Relaxed structures from a DFT study of the gas-phase reaction MoOF4 + Si(OOH)(OSiH3)3 → MoO(OOSi(OSiH3)3)F3 + HF; second reactant: a molecular model of a hydroperoxide, surface modeled: silica

They can include metastable forms and fragments. Learned potentials proposed many of the starting structures.

A free molecule (3 F, 9 H, 1 Mo, 6 O and 4 Si atoms, singlet), relaxed in ωB97X-D3(BJ):
23
pbc="F F F"
Mo 0.955 2.302 -0.468
F 1.755 0.635 -0.891
F 0.812 3.591 0.874
F 2.737 2.775 -0.297
O 0.566 3.118 -1.829
O -0.742 1.891 0.366
O -0.723 1.025 -0.77
Si -0.777 -0.631 -0.272
O -0.345 -1.424 -1.582
Si 0.915 -1.707 -2.621
H 2.125 -2.069 -1.85
H 1.148 -0.503 -3.45
H 0.5 -2.842 -3.478
O -2.3 -0.922 0.111
Si -3.262 -0.917 1.457
H -3.387 -2.307 1.957
H -4.589 -0.392 1.063
H -2.651 -0.056 2.499
O 0.172 -0.817 1.005
Si 1.493 -0.313 1.846
H 1.254 -0.615 3.274
H 1.634 1.163 1.706
H 2.712 -0.984 1.351

The reactants' complex (4 F, 10 H, 1 Mo, 6 O and 4 Si atoms, singlet), relaxed in ωB97X-D3(BJ):
25
pbc="F F F"
Mo 1.234 2.494 -0.775
F 0.269 3.671 0.25
F 2.175 1.984 0.721
F 1.717 0.878 -1.546
F -0.196 2.503 -1.981
O 2.282 3.507 -1.514
O -1.72 1.326 -0.03
H -1.671 1.64 -0.952
O -0.347 1.014 0.233
Si -0.265 -0.687 0.301
O -1.364 -1.186 1.357
Si -3.008 -1.175 1.531
H -3.419 0.032 2.284
H -3.375 -2.394 2.291
H -3.659 -1.197 0.198
O -0.56 -1.267 -1.163
Si 0.15 -1.603 -2.616
H -0.573 -2.764 -3.19
H 0.003 -0.433 -3.512
H 1.578 -1.942 -2.422
O 1.228 -0.978 0.793
Si 2.174 -0.87 2.144
H 2.192 -2.197 2.806
H 3.541 -0.498 1.722
H 1.612 0.143 3.07
